Relaxed structures: Fm-3m YSe(100) on Pnma Sb2S3(100)

8 cells of YSe(100) on 3 of Sb2S3(100), with [010] along [001]; the film is strained by +0.3% and −2.3% in the plane and +0.4% along its normal. The learned potential PET-MAD placed the film on the substrate, for up to three pairs of terminations. DFT then relaxed up to 6 Å on each side of the interface, with the rest of the substrate held and the rest of the film rigid, and the same atoms of each slab alone.

The interface (72 S, 48 Sb, 40 Se and 40 Y atoms), relaxed in r2SCAN+rVV10:
200
Lattice="0 11.2201 0 -11.5166 0 0 0 0 50.4" pbc="T T F"
S -10.566 2.081 7.008
S -6.727 2.081 7.008
S -2.888 2.081 7.008
Sb -8.645 0.428 7.698
Sb -4.806 0.428 7.698
Sb -0.967 0.428 7.698
S -8.645 4.945 7.749
S -4.807 4.945 7.749
S -0.968 4.945 7.749
S -10.561 9.772 8.825
S -6.722 9.772 8.825
S -2.883 9.772 8.825
Sb -10.565 3.829 8.936
Sb -6.726 3.829 8.936
Sb -2.887 3.829 8.936
Sb -8.642 7.598 9.686
Sb -4.803 7.598 9.686
Sb -0.964 7.598 9.686
S -8.642 1.307 9.969
S -4.803 1.307 9.969
S -0.964 1.307 9.969
S -10.562 6.249 10.72
S -6.724 6.249 10.72
S -2.885 6.249 10.72
Sb -10.568 10.801 11.061
Sb -6.729 10.801 11.061
Sb -2.89 10.801 11.061
S -8.643 9.023 11.737
S -4.805 9.023 11.737
S -0.966 9.023 11.737
S -10.557 3.47 12.739
S -6.718 3.47 12.739
S -2.879 3.47 12.739
Sb -8.637 5.224 13.391
Sb -4.799 5.224 13.391
Sb -0.96 5.224 13.391
S -8.637 0.681 13.663
S -4.799 0.681 13.663
S -0.96 0.681 13.663
S -10.557 6.979 14.512
S -6.718 6.979 14.512
S -2.879 6.979 14.512
Sb -10.557 1.948 14.756
Sb -6.718 1.948 14.756
Sb -2.879 1.948 14.756
Sb -8.637 9.272 15.412
Sb -4.799 9.272 15.412
Sb -0.96 9.272 15.412
S -8.637 4.241 15.657
S -4.799 4.241 15.657
S -0.96 4.241 15.657
S -10.557 10.539 16.506
S -6.718 10.539 16.506
S -2.879 10.539 16.506
Sb -10.557 5.997 16.777
Sb -6.718 5.997 16.777
Sb -2.879 5.997 16.777
S -8.637 7.751 17.43
S -4.799 7.751 17.43
S -0.96 7.751 17.43
S -10.557 2.14 18.46
S -6.718 2.14 18.46
S -2.879 2.14 18.46
Sb -8.637 0.387 19.113
Sb -4.799 0.387 19.113
Sb -0.96 0.387 19.113
S -8.637 4.929 19.384
S -4.799 4.929 19.384
S -0.96 4.929 19.384
S -10.557 9.851 20.233
S -6.718 9.851 20.233
S -2.879 9.851 20.233
Sb -10.557 3.662 20.478
Sb -6.718 3.662 20.478
Sb -2.879 3.662 20.478
Sb -8.637 7.558 21.134
Sb -4.799 7.558 21.134
Sb -0.96 7.558 21.134
S -8.637 1.369 21.378
S -4.799 1.369 21.378
S -0.96 1.369 21.378
S -10.557 6.291 22.227
S -6.718 6.291 22.227
S -2.879 6.291 22.227
Sb -10.557 10.834 22.499
Sb -6.718 10.834 22.499
Sb -2.879 10.834 22.499
S -8.637 9.08 23.151
S -4.799 9.08 23.151
S -0.96 9.08 23.151
S -10.224 3.444 23.922
S -2.995 3.433 24.057
S -6.593 3.351 24.472
Sb -0.731 4.894 24.761
S -0.905 0.838 24.943
Sb -8.428 5.331 24.994
Sb -4.599 5.32 25.04
S -8.678 0.605 25.477
S -4.622 0.593 25.582
S -10.531 6.709 25.975
Sb -2.704 2.178 26.132
Sb -10.882 2.554 26.095
S -2.609 6.681 26.069
S -6.646 6.919 26.252
Sb -6.862 2.061 26.519
Sb -0.737 9.85 26.472
S -8.661 4.12 27.19
Sb -9.454 10.216 27.226
S -4.567 4.192 27.318
Sb -4.275 10.208 27.533
Sb -2.775 5.817 28.348
Sb -10.598 6.061 28.347
S -6.493 10.68 28.369
Sb -6.696 5.98 28.498
S -0.729 8.03 28.62
S -0.924 4.11 28.726
S -3.091 0.65 29.027
S -10.059 0.749 28.991
S -8.457 7.636 29.25
S -4.932 7.639 29.256
Y -0.764 10.556 29.501
Y -6.672 9.336 30.613
Se -9.513 3.93 31.491
Se -3.812 3.91 31.497
Y -0.9 3.966 31.479
Se -6.652 1.004 31.614
Y -9.5 1.093 31.666
Y -3.788 1.071 31.666
Y -9.531 6.775 31.705
Y -3.801 6.767 31.651
Se -9.512 9.555 31.737
Se -0.887 1.104 31.778
Se -0.916 6.755 31.75
Se -3.867 9.535 31.76
Y -6.665 3.868 31.85
Se -6.667 6.702 31.957
Y -6.658 1.088 34.528
Y -9.523 3.899 34.475
Y -3.805 3.891 34.477
Se -0.906 3.889 34.525
Se -9.538 1.098 34.581
Se -3.782 1.091 34.581
Y -0.902 1.066 34.607
Se -6.663 3.872 34.638
Se -9.551 6.7 34.59
Se -3.784 6.695 34.573
Y -0.903 6.708 34.569
Y -9.566 9.517 34.563
Se -6.669 9.494 34.584
Y -3.772 9.512 34.572
Se -0.909 9.501 34.574
Y -6.672 6.658 34.689
Y -9.544 1.087 37.48
Se -6.665 1.087 37.48
Y -3.786 1.087 37.48
Se -0.907 1.087 37.48
Se -9.544 3.892 37.48
Y -6.665 3.892 37.48
Se -3.786 3.892 37.48
Y -0.907 3.892 37.48
Y -9.544 6.697 37.48
Se -6.665 6.697 37.48
Y -3.786 6.697 37.48
Se -0.907 6.697 37.48
Se -9.544 9.502 37.48
Y -6.665 9.502 37.48
Se -3.786 9.502 37.48
Y -0.907 9.502 37.48
Se -9.546 1.087 40.273
Se -3.788 1.087 40.273
Se -6.667 3.892 40.273
Se -0.909 3.892 40.273
Se -9.546 6.697 40.273
Se -3.788 6.697 40.273
Se -6.667 9.502 40.273
Se -0.909 9.502 40.273
Y -6.667 1.086 40.436
Y -0.909 1.086 40.436
Y -9.546 3.891 40.436
Y -3.788 3.891 40.436
Y -6.667 6.696 40.436
Y -0.909 6.696 40.436
Y -9.546 9.501 40.436
Y -3.788 9.501 40.436
Y -9.548 1.09 43
Y -3.79 1.09 43
Y -6.669 3.895 43
Y -0.911 3.895 43
Y -9.548 6.7 43
Y -3.79 6.7 43
Y -6.669 9.505 43
Y -0.911 9.505 43
Se -6.669 1.09 43.421
Se -0.911 1.09 43.421
Se -9.549 3.895 43.421
Se -3.79 3.895 43.421
Se -6.669 6.7 43.421
Se -0.911 6.7 43.421
Se -9.549 9.505 43.421
Se -3.79 9.505 43.421

The strained slab of Fm-3m YSe(100) alone (40 Se and 40 Y atoms), relaxed in r2SCAN+rVV10:
80
Lattice="0 11.2201 0 -11.5166 0 0 0 0 25.6" pbc="T T F"
Se -6.613 1.102 6.758
Se -0.855 1.102 6.758
Se -9.492 3.907 6.758
Se -3.734 3.907 6.758
Se -6.613 6.712 6.758
Se -0.855 6.712 6.758
Se -9.492 9.517 6.758
Se -3.734 9.517 6.758
Y -9.492 1.102 7.265
Y -3.734 1.102 7.265
Y -6.613 3.907 7.265
Y -0.855 3.907 7.265
Y -9.492 6.712 7.265
Y -3.734 6.712 7.265
Y -6.613 9.517 7.265
Y -0.855 9.517 7.265
Y -6.612 1.101 9.752
Y -0.854 1.101 9.752
Y -9.491 3.906 9.752
Y -3.733 3.906 9.752
Y -6.612 6.711 9.752
Y -0.854 6.711 9.752
Y -9.491 9.516 9.752
Y -3.733 9.516 9.752
Se -9.491 1.101 10.021
Se -3.733 1.101 10.021
Se -6.612 3.906 10.021
Se -0.854 3.906 10.021
Se -9.491 6.711 10.021
Se -3.733 6.711 10.021
Se -6.612 9.516 10.021
Se -0.854 9.516 10.021
Y -9.49 1.101 12.806
Se -6.611 1.101 12.806
Y -3.732 1.101 12.806
Se -0.852 1.101 12.806
Se -9.49 3.905 12.806
Y -6.611 3.905 12.806
Se -3.732 3.905 12.806
Y -0.852 3.905 12.806
Y -9.49 6.71 12.806
Se -6.611 6.71 12.806
Y -3.732 6.71 12.806
Se -0.852 6.71 12.806
Se -9.49 9.516 12.806
Y -6.611 9.516 12.806
Se -3.732 9.516 12.806
Y -0.852 9.516 12.806
Se -9.492 1.1 15.599
Se -3.734 1.1 15.599
Se -6.613 3.905 15.599
Se -0.855 3.905 15.599
Se -9.492 6.71 15.599
Se -3.734 6.71 15.599
Se -6.613 9.515 15.599
Se -0.855 9.515 15.599
Y -6.613 1.099 15.762
Y -0.855 1.099 15.762
Y -9.492 3.904 15.762
Y -3.734 3.904 15.762
Y -6.613 6.709 15.762
Y -0.855 6.709 15.762
Y -9.492 9.514 15.762
Y -3.734 9.514 15.762
Y -9.494 1.103 18.326
Y -3.736 1.103 18.326
Y -6.615 3.908 18.326
Y -0.857 3.908 18.326
Y -9.494 6.714 18.326
Y -3.736 6.714 18.326
Y -6.615 9.518 18.326
Y -0.857 9.518 18.326
Se -6.615 1.103 18.747
Se -0.857 1.103 18.747
Se -9.494 3.908 18.747
Se -3.736 3.908 18.747
Se -6.615 6.713 18.747
Se -0.857 6.713 18.747
Se -9.494 9.518 18.747
Se -3.736 9.518 18.747
